Relaxed crystal structures

Cs3BO3 (Pbam), relaxed in r2SCAN:
{"group": "Pbam", "cell": {"a": 11.003, "b": 11.06, "c": 10.467}, "sites": [["Cs", "4e", 0, 0, 0.1841], ["Cs", "4f", 0, 0.5, 0.3154], ["Cs", "4g", 0.0192, 0.3308, 0], ["Cs", "4h", 0.1692, 0.0154, 0.5], ["Cs", "8i", 0.2466, 0.744, 0.2494], ["B", "4g", 0.2441, 0.5337, 0], ["B", "4h", 0.0341, 0.7556, 0.5], ["O", "4g", 0.1654, 0.1213, 0], ["O", "4h", 0.1204, 0.6637, 0.5], ["O", "8i", 0.007, 0.197, 0.3839], ["O", "8i", 0.1977, 0.4919, 0.1162]]}

W3O6(BO3)2 (P31m), relaxed in r2SCAN:
{"group": "P31m", "cell": {"a": 8.465, "c": 3.909}, "sites": [["W", "3c", 0.251, 0, 0.57], ["B", "2b", "1/3", "2/3", 0.5083], ["O", "3c", 0.2518, 0, 0.0175], ["O", "3c", 0.8246, 0, 0.5182], ["O", "6d", 0.4967, 0.1846, 0.5113]]}

Mo3O6(BO3)2 (P31m), relaxed in r2SCAN:
{"group": "P31m", "cell": {"a": 8.426, "c": 4.037}, "sites": [["Mo", "3c", 0.2504, 0, 0.585], ["B", "2b", "1/3", "2/3", 0.505], ["O", "3c", 0.2507, 0, 0.006], ["O", "3c", 0.8255, 0, 0.5164], ["O", "6d", 0.4955, 0.1844, 0.5082]]}

W3O6(BO3)2 (Cm), relaxed in r2SCAN:
{"group": "Cm", "cell": {"a": 10.582, "b": 14.593, "c": 7.772, "beta": 129.25}, "sites": [["W", "2a", 0, 0, 0], ["W", "2a", 0.0004, 0, 0.5014], ["W", "4b", 0.1075, 0.3753, 0.1653], ["W", "4b", 0.1152, 0.3734, 0.6719], ["B", "4b", 0.2396, 0.1667, 0.726], ["B", "4b", 0.2397, 0.1665, 0.2673], ["O", "2a", 0.024, 0, 0.7461], ["O", "2a", 0.5618, 0, 0.0768], ["O", "2a", 0.5637, 0, 0.6239], ["O", "2a", 0.9811, 0, 0.2081], ["O", "4b", 0.0881, 0.3842, 0.3719], ["O", "4b", 0.1331, 0.364, 0.9108], ["O", "4b", 0.1557, 0.0936, 0.5896], ["O", "4b", 0.1596, 0.094, 0.127], ["O", "4b", 0.1691, 0.2506, 0.212], ["O", "4b", 0.1731, 0.2518, 0.664], ["O", "4b", 0.3305, 0.4117, 0.3462], ["O", "4b", 0.3327, 0.4118, 0.8154], ["O", "4b", 0.3883, 0.1546, 0.9284], ["O", "4b", 0.3904, 0.1555, 0.4676]]}

WB2O6 (Cm), relaxed in r2SCAN:
{"group": "Cm", "cell": {"a": 9.357, "b": 7.432, "c": 3.922, "beta": 99.37}, "sites": [["W", "2a", 0, 0, 0], ["B", "4b", 0.2867, 0.162, 0.8997], ["O", "2a", 0.0027, 0, 0.4448], ["O", "2a", 0.346, 0, 0.8257], ["O", "4b", 0.1535, 0.1723, 0.9938], ["O", "4b", 0.3652, 0.3154, 0.8843]]}

WB2O6 (Cm), relaxed in PBEsol:
{"group": "Cm", "cell": {"a": 9.433, "b": 7.454, "c": 3.902, "beta": 96.93}, "sites": [["W", "2a", 0, 0, 0], ["B", "4b", 0.2882, 0.1617, 0.9072], ["O", "2a", 0.0016, 0, 0.4505], ["O", "2a", 0.3509, 0, 0.8413], ["O", "4b", 0.1515, 0.1719, 0.9847], ["O", "4b", 0.3669, 0.3153, 0.9028]]}

Ag3BO3 (R32), relaxed in r2SCAN:
{"group": "R32", "cell": {"a": 10.07, "c": 3.193}, "sites": [["Ag", "9d", 0.5118, 0, 0], ["B", "3a", 0, 0, 0], ["O", "9d", 0.1363, 0, 0]]}

W2O3(BO3)2 (Pba2), relaxed in r2SCAN:
{"group": "Pba2", "cell": {"a": 18.836, "b": 10.673, "c": 3.918}, "sites": [["W", "4c", 0.2073, 0.3142, 0.57], ["W", "4c", 0.3994, 0.3521, 0.5752], ["B", "4c", 0.3191, 0.1044, 0.5077], ["B", "4c", 0.0661, 0.149, 0.5082], ["O", "4c", 0.2073, 0.3135, 0.0157], ["O", "4c", 0.4001, 0.3528, 0.0205], ["O", "4c", 0.301, 0.3793, 0.5193], ["O", "4c", 0.2526, 0.1543, 0.5099], ["O", "4c", 0.3778, 0.1792, 0.5158], ["O", "4c", 0.3282, 0.9775, 0.5079], ["O", "4c", 0.1183, 0.2374, 0.5088], ["O", "4c", 0.0831, 0.0251, 0.5157], ["O", "4c", 0.9973, 0.1862, 0.5092]]}

W2O3(BO3)2 (Pc), relaxed in r2SCAN:
{"group": "Pc", "cell": {"a": 3.915, "b": 18.509, "c": 10.642, "beta": 94.15}, "sites": [["W", "2a", 0, 0.0435, 0], ["W", "2a", 0.0192, 0.1524, 0.539], ["W", "2a", 0.7767, 0.3474, 0.8124], ["W", "2a", 0.8034, 0.4571, 0.3511], ["B", "2a", 0.0068, 0.1841, 0.829], ["B", "2a", 0.0596, 0.0704, 0.2906], ["B", "2a", 0.8705, 0.4292, 0.0614], ["B", "2a", 0.9227, 0.3169, 0.5235], ["O", "2a", 0.0284, 0.0029, 0.3394], ["O", "2a", 0.042, 0.1341, 0.9234], ["O", "2a", 0.0506, 0.1302, 0.3651], ["O", "2a", 0.0702, 0.0521, 0.5654], ["O", "2a", 0.0726, 0.2525, 0.5003], ["O", "2a", 0.0917, 0.0793, 0.1645], ["O", "2a", 0.1197, 0.1689, 0.7137], ["O", "2a", 0.3307, 0.3463, 0.8116], ["O", "2a", 0.3572, 0.4572, 0.351], ["O", "2a", 0.5539, 0.0426, 0.9996], ["O", "2a", 0.574, 0.1543, 0.5403], ["O", "2a", 0.8019, 0.3308, 0.6381], ["O", "2a", 0.8345, 0.4473, 0.7858], ["O", "2a", 0.8365, 0.4206, 0.1874], ["O", "2a", 0.8513, 0.248, 0.8509], ["O", "2a", 0.8668, 0.3693, 0.9868], ["O", "2a", 0.8832, 0.3673, 0.4301], ["O", "2a", 0.8948, 0.4967, 0.0119]]}

W2O3(BO3)2 (Pc), relaxed in r2SCAN:
{"group": "Pc", "cell": {"a": 3.937, "b": 18.203, "c": 10.659, "beta": 93.21}, "sites": [["W", "2a", 0, 0.0427, 0], ["W", "2a", 0.1747, 0.1543, 0.5398], ["W", "2a", 0.7395, 0.3457, 0.8073], ["W", "2a", 0.7638, 0.4557, 0.3456], ["B", "2a", 0.0043, 0.1834, 0.826], ["B", "2a", 0.0712, 0.0723, 0.2901], ["B", "2a", 0.8305, 0.4286, 0.0557], ["B", "2a", 0.9064, 0.3161, 0.5203], ["O", "2a", 0.0263, 0.0043, 0.3396], ["O", "2a", 0.0491, 0.1341, 0.9221], ["O", "2a", 0.1018, 0.1328, 0.3652], ["O", "2a", 0.0914, 0.0536, 0.5655], ["O", "2a", 0.0977, 0.2552, 0.5024], ["O", "2a", 0.0832, 0.0806, 0.1631], ["O", "2a", 0.1446, 0.1707, 0.7142], ["O", "2a", 0.2965, 0.3444, 0.8069], ["O", "2a", 0.3207, 0.4559, 0.3457], ["O", "2a", 0.5574, 0.0416, 0.9999], ["O", "2a", 0.6178, 0.1556, 0.541], ["O", "2a", 0.7737, 0.3293, 0.6334], ["O", "2a", 0.8014, 0.4471, 0.7808], ["O", "2a", 0.8051, 0.4193, 0.1821], ["O", "2a", 0.8162, 0.2447, 0.8442], ["O", "2a", 0.8244, 0.3677, 0.9811], ["O", "2a", 0.8435, 0.3643, 0.4238], ["O", "2a", 0.8492, 0.4974, 0.0062]]}

WB2O6 (C2), relaxed in r2SCAN:
{"group": "C2", "cell": {"a": 14.468, "b": 4.267, "c": 3.718, "beta": 105.66}, "sites": [["W", "2a", 0, 0, 0], ["B", "4c", 0.2108, 0.7962, 0.0449], ["O", "2a", 0, 0.4022, 0], ["O", "2b", 0, 0.9206, 0.5], ["O", "4c", 0.1335, 0.9167, 0.1395], ["O", "4c", 0.2182, 0.4784, 1.0239]]}

WB2O6 (C2/c), relaxed in r2SCAN:
{"group": "C2/c", "cell": {"a": 14.6, "b": 4.281, "c": 7.347, "beta": 104.1}, "sites": [["W", "4e", 0, 0.097, 0.25], ["B", "8f", 0.2104, 0.0945, 0.7703], ["O", "4a", 0, 0, 0], ["O", "4e", 0, 0.498, 0.25], ["O", "8f", 0.1319, 0.0243, 0.3134], ["O", "8f", 0.2202, 0.4116, 0.7691]]}
